Relaxed structures: P42/mnm TaO2(100) on C2/c Y2MoO6(110)

7 cells of TaO2(100) on 2 of Y2MoO6(110), with [013] along [1-10]; the film is strained by +3.6% and −1.1% in the plane and −2.1% along its normal. The learned potential PET-MAD placed the film on the substrate, for up to three pairs of terminations. DFT then relaxed up to 6 Å on each side of the interface, with the rest of the substrate held and the rest of the film rigid, and the same atoms of each slab alone.

The interface (24 Mo, 214 O, 35 Ta and 48 Y atoms), relaxed in r2SCAN+rVV10:
321
Lattice="-2.5527 9.4926 0 -10.6698 0 0 0 0 56" pbc="T T F"
O -9.568 6.336 7.313
O -4.233 6.336 7.313
O -7.689 4.638 8.444
O -2.354 4.638 8.444
Mo -8.709 6.09 8.742
Mo -3.374 6.09 8.742
O -7.83 7.618 9.053
O -2.495 7.618 9.053
O -10.105 2.145 9.896
O -4.77 2.145 9.896
O -10.12 5.852 9.98
O -4.786 5.852 9.98
Y -11.619 4.056 10.122
Y -6.284 4.056 10.122
O -7.418 5.647 10.896
O -2.083 5.647 10.896
Y -11.776 7.567 10.866
Y -6.441 7.567 10.866
O -8.43 0.332 11.297
O -3.095 0.332 11.297
Mo -9.295 1.951 11.428
Mo -3.96 1.951 11.428
O -7.794 2.977 11.555
O -2.459 2.977 11.555
O -10.331 3.776 11.958
O -4.996 3.776 11.958
Y -9.046 5.587 12.379
Y -3.711 5.587 12.379
O -10.391 7.307 12.487
O -5.056 7.307 12.487
O -7.74 7.685 12.649
O -2.405 7.685 12.649
O -10.506 1.38 12.691
O -5.171 1.38 12.691
Y -9.283 9.163 12.995
Y -3.948 9.163 12.995
Y -11.559 3.4 13.81
Y -6.224 3.4 13.81
O -7.796 1.577 13.955
O -2.461 1.577 13.955
O -7.7 4.988 14.015
O -2.365 4.988 14.015
Y -11.762 6.944 14.339
Y -6.427 6.944 14.339
O -10.386 5.224 14.371
O -5.051 5.224 14.371
O -10.375 8.705 14.845
O -5.04 8.705 14.845
O -12.954 9.393 14.941
O -7.62 9.393 14.941
Mo -9.002 1.016 15.213
Mo -3.667 1.016 15.213
O -9.817 2.619 15.297
O -4.483 2.619 15.297
Y -8.94 4.89 15.934
Y -3.605 4.89 15.934
O -7.15 3.265 16.208
O -1.815 3.265 16.208
O -7.838 6.862 16.152
O -2.503 6.862 16.152
Y -9.107 8.601 16.651
Y -3.772 8.601 16.651
O -10.594 6.725 16.833
O -5.259 6.725 16.833
O -8.361 0.779 16.867
O -3.026 0.779 16.867
O -5.693 1.174 17.425
O -0.358 1.174 17.425
O -10.443 4.162 17.643
O -5.108 4.162 17.643
Mo -6.335 2.814 17.748
Mo -1 2.814 17.748
Mo -11.993 6.612 17.976
Mo -6.658 6.612 17.976
O -7.885 5.264 18.081
O -2.55 5.264 18.081
O -12.634 8.252 18.299
O -7.3 8.252 18.299
O -7.734 2.701 18.891
O -2.399 2.701 18.891
O -9.967 8.647 18.857
O -4.632 8.647 18.857
Y -9.221 0.825 19.073
Y -3.886 0.825 19.073
O -11.178 6.161 19.516
O -5.843 6.161 19.516
O -10.489 2.564 19.572
O -5.155 2.564 19.572
Y -9.387 4.536 19.79
Y -4.053 4.536 19.79
O -8.51 6.807 20.427
O -3.176 6.807 20.427
Mo -9.325 8.409 20.511
Mo -3.991 8.409 20.511
O -5.373 0.032 20.782
O -0.039 0.032 20.782
O -7.953 0.72 20.879
O -2.618 0.72 20.879
Y -6.554 2.458 21.376
Y -1.219 2.458 21.376
O -7.936 4.183 21.356
O -2.601 4.183 21.356
O -10.604 4.416 21.684
O -5.269 4.416 21.684
O -10.553 7.864 21.748
O -5.218 7.864 21.748
Y -12.055 6.01 21.87
Y -6.72 6.01 21.87
Y -9.055 0.274 22.812
Y -3.72 0.274 22.812
O -7.775 7.912 22.933
O -2.44 7.912 22.933
O -10.506 1.868 22.998
O -5.171 1.868 22.998
O -7.839 2.1 23.325
O -2.504 2.1 23.325
Y -9.221 3.826 23.305
Y -3.886 3.826 23.305
O -7.822 5.563 23.802
O -2.487 5.563 23.802
O -10.402 6.251 23.899
O -5.067 6.251 23.899
Mo -9.002 7.367 24.171
Mo -3.667 7.367 24.171
O -9.817 8.97 24.254
O -4.483 8.97 24.254
Y -6.388 1.748 24.891
Y -1.053 1.748 24.891
O -10.62 3.72 25.109
O -5.286 3.72 25.109
O -9.932 0.123 25.166
O -4.597 0.123 25.166
Y -11.889 5.459 25.609
Y -6.554 5.459 25.609
O -8.041 3.583 25.791
O -2.706 3.583 25.791
O -8.361 7.129 25.825
O -3.026 7.129 25.825
O -11.028 7.525 26.382
O -5.693 7.525 26.382
O -7.89 1.02 26.601
O -2.555 1.02 26.601
Mo -11.67 9.164 26.706
Mo -6.335 9.164 26.706
Mo -9.44 3.47 26.933
Mo -4.105 3.47 26.933
O -10.668 2.122 27.038
O -5.333 2.122 27.038
O -10.082 5.11 27.257
O -4.747 5.11 27.257
O -7.414 5.505 27.814
O -2.079 5.505 27.814
O -13.069 9.051 27.848
O -7.734 9.051 27.848
Y -9.221 7.175 28.03
Y -3.886 7.175 28.03
O -8.625 3.019 28.473
O -3.29 3.019 28.473
O -10.489 8.915 28.53
O -5.155 8.915 28.53
Y -6.835 1.394 28.748
Y -1.5 1.394 28.748
O -11.293 3.665 29.385
O -5.958 3.665 29.385
Mo -6.773 5.267 29.468
Mo -1.438 5.267 29.468
O -10.708 6.383 29.74
O -5.373 6.383 29.74
O -7.953 7.071 29.837
O -2.618 7.071 29.837
O -10.716 1.034 30.299
O -5.381 1.083 30.317
Y -11.878 8.812 30.319
Y -6.558 8.842 30.275
O -8.042 1.316 30.704
O -2.708 1.332 30.672
O -7.965 4.709 30.743
Y -9.524 2.888 30.782
Y -4.18 2.923 30.829
O -2.605 4.726 30.772
Y -8.994 6.61 31.749
Y -3.708 6.654 31.78
O -10.491 4.803 31.936
O -10.496 8.191 31.941
O -5.196 8.246 31.908
O -5.139 4.829 31.966
O -7.832 8.444 32.094
O -2.467 8.436 32.22
Y -6.595 0.71 32.293
Y -1.324 0.677 32.25
O -10.563 2.388 32.714
O -5.199 2.453 32.766
O -2.383 3.074 33.187
Mo -11.647 4.233 33.242
O -7.674 3.13 33.329
Mo -6.206 4.228 33.344
O -7.13 5.823 33.389
O -1.826 5.838 33.392
Y -6.587 8.062 33.739
Y -11.675 8.01 33.765
O -2.591 0.341 34.236
O -8.031 0.492 34.209
O -4.395 7.258 34.242
O -5.345 0.373 34.402
O -9.38 7.662 34.405
Y -9.402 2.166 34.535
O -10.63 0.203 34.602
Y -3.928 2.09 34.695
O -10.719 4.082 34.705
O -5.228 4.103 34.786
Mo -3.873 8.608 35.254
Mo -9.315 9.168 35.502
O -2.647 7.472 36.239
O -2.111 2.905 36.532
O -10.812 8.224 36.505
O -6.948 1.451 36.642
O -7.234 4.346 36.56
O -5.975 6.994 36.626
O -4.022 1.117 36.699
O -8.03 8.564 36.687
O -9.355 1.916 36.808
O -11.531 5.374 36.853
O -4.455 9.334 36.928
Ta -12.046 7.072 37.533
Ta -6.355 8.777 37.602
Ta -7.783 2.875 37.728
Ta -8.469 0.328 37.758
Ta -6.809 5.77 37.761
Ta -2.536 1.533 37.991
Ta -1.765 4.122 37.984
O -2.629 5.83 38.672
O -12.489 8.709 38.709
O -3.355 3.24 38.847
O -8.327 4.66 38.756
O -7.499 7.292 38.776
O -5.409 5.187 38.857
O -10.479 6.786 38.944
O -6.269 2.592 38.952
O -4.837 7.941 39.002
O -9.57 9.444 39.007
O -3.949 0.571 39.158
O -0.985 1.242 39.194
O -8.86 1.882 39.181
O -10.969 3.771 39.157
Ta -5.628 1.014 40.147
Ta -4.888 3.559 40.134
Ta -9.743 5.234 40.076
Ta -4.08 6.371 40.054
Ta -9.03 7.731 40.087
Ta -3.362 8.864 40.069
Ta -10.268 2.187 40.481
O -10.121 0.401 41.236
O -3.435 4.677 41.189
O -8.359 6.157 41.232
O -2.656 7.305 41.18
O -7.591 8.77 41.228
O -4.211 2.098 41.313
O -9.19 3.644 41.253
O -6.324 4.072 41.409
O -11.262 5.397 41.405
O -5.51 6.702 41.43
O -4.708 9.46 41.436
O -6.975 1.307 41.522
O -1.258 2.657 41.534
O -10.435 8.112 41.451
Ta -8.523 0.263 42.523
Ta -2.79 1.619 42.523
Ta -7.728 2.975 42.523
Ta -1.995 4.331 42.523
Ta -6.933 5.687 42.523
Ta -11.87 7.043 42.523
Ta -6.138 8.399 42.523
O -4.214 0.558 43.634
O -9.151 1.914 43.634
O -3.419 3.27 43.634
O -8.356 4.626 43.634
O -2.624 5.982 43.634
O -7.561 7.338 43.634
O -12.499 8.694 43.634
O -1.394 1.252 43.925
O -6.331 2.608 43.925
O -11.268 3.964 43.925
O -5.536 5.32 43.925
O -10.473 6.676 43.925
O -4.741 8.032 43.925
O -9.679 9.388 43.925
Ta -5.636 0.938 44.931
Ta -10.573 2.294 44.931
Ta -4.841 3.65 44.931
Ta -9.778 5.006 44.931
Ta -4.046 6.363 44.931
Ta -8.983 7.719 44.931
Ta -3.251 9.075 44.931
O -9.945 0.64 46.08
O -4.213 1.996 46.08
O -9.15 3.352 46.08
O -3.418 4.708 46.08
O -8.355 6.064 46.08
O -2.623 7.42 46.08
O -7.56 8.777 46.08
O -6.94 1.284 46.48
O -1.207 2.64 46.48
O -6.145 3.996 46.48
O -11.082 5.353 46.48
O -5.35 6.709 46.48
O -10.287 8.065 46.48
O -4.555 9.421 46.48
Ta -8.521 0.267 47.286
Ta -2.788 1.623 47.286
Ta -7.726 2.98 47.286
Ta -1.993 4.336 47.286
Ta -6.931 5.692 47.286
Ta -11.868 7.048 47.286
Ta -6.136 8.404 47.286
O -3.486 0.358 48.578
O -8.423 1.714 48.578
O -2.691 3.07 48.578
O -7.628 4.426 48.578
O -1.896 5.782 48.578
O -6.833 7.138 48.578
O -11.771 8.494 48.578

The strained slab of P42/mnm TaO2(100) alone (70 O and 35 Ta atoms), relaxed in r2SCAN+rVV10:
105
Lattice="-2.5527 9.4926 0 -10.6698 0 0 0 0 25.6" pbc="T T F"
O -8.476 1.822 6.657
O -2.665 3.058 6.681
O -6.768 7.13 6.702
O -2.795 0.223 7.011
O -6.95 4.292 7.046
O -11.955 5.661 6.999
O -11.179 8.383 6.98
Ta -2.36 4.368 8.042
Ta -6.418 8.487 8.018
Ta -8.788 0.543 8.063
Ta -2.978 1.808 8.129
Ta -8.059 3.081 8.063
Ta -7.106 5.878 8.128
Ta -11.981 7.149 8.123
O -4.588 0.725 8.846
O -3.912 3.45 8.936
O -8.715 4.871 8.883
O -2.971 6.178 8.883
O -12.851 8.841 8.889
O -9.65 2.086 8.963
O -7.991 7.526 8.959
O -7.379 0.045 9.285
O -6.631 2.756 9.329
O -11.554 4.121 9.281
O -5 8.162 9.277
O -1.579 1.388 9.376
O -5.701 5.455 9.369
O -10.648 6.833 9.403
Ta -5.936 1.111 10.404
Ta -10.095 5.072 10.434
Ta -4.294 6.605 10.441
Ta -3.557 9.149 10.433
Ta -10.855 2.559 10.483
Ta -5.167 3.713 10.477
Ta -9.213 7.98 10.487
O -10.211 0.803 11.445
O -3.69 4.833 11.429
O -8.623 6.262 11.442
O -4.446 2.131 11.48
O -9.358 3.515 11.509
O -2.815 7.564 11.487
O -7.771 8.948 11.476
O -2.38 0.11 11.775
O -7.327 1.467 11.789
O -1.633 2.819 11.777
O -6.563 4.21 11.76
O -11.445 5.562 11.785
O -5.721 6.889 11.775
O -10.688 8.262 11.768
Ta -8.773 0.419 12.86
Ta -3.04 1.775 12.86
Ta -7.978 3.131 12.86
Ta -2.245 4.487 12.86
Ta -7.183 5.844 12.86
Ta -12.12 7.2 12.86
Ta -6.388 8.556 12.86
O -4.464 0.714 13.972
O -9.401 2.07 13.972
O -3.669 3.426 13.972
O -8.606 4.782 13.972
O -2.874 6.138 13.972
O -7.811 7.495 13.972
O -12.749 8.851 13.972
O -7.376 0.052 14.263
O -1.644 1.408 14.263
O -6.581 2.764 14.263
O -11.519 4.12 14.263
O -5.786 5.476 14.263
O -10.724 6.833 14.263
O -4.992 8.189 14.263
Ta -5.886 1.095 15.269
Ta -10.824 2.451 15.269
Ta -5.091 3.807 15.269
Ta -10.029 5.163 15.269
Ta -4.296 6.519 15.269
Ta -9.234 7.875 15.269
Ta -3.501 9.231 15.269
O -10.195 0.796 16.418
O -4.463 2.152 16.418
O -9.401 3.509 16.418
O -3.668 4.865 16.418
O -8.606 6.221 16.418
O -2.873 7.577 16.418
O -7.811 8.933 16.418
O -2.253 0.085 16.818
O -7.19 1.441 16.818
O -1.458 2.797 16.818
O -6.395 4.153 16.818
O -11.332 5.509 16.818
O -5.6 6.865 16.818
O -10.538 8.221 16.818
Ta -8.771 0.424 17.623
Ta -3.039 1.78 17.623
Ta -7.976 3.136 17.623
Ta -2.244 4.492 17.623
Ta -7.181 5.848 17.623
Ta -12.119 7.204 17.623
Ta -6.386 8.56 17.623
O -3.736 0.514 18.915
O -8.674 1.87 18.915
O -2.941 3.226 18.915
O -7.879 4.582 18.915
O -2.146 5.938 18.915
O -7.084 7.294 18.915
O -12.021 8.65 18.915
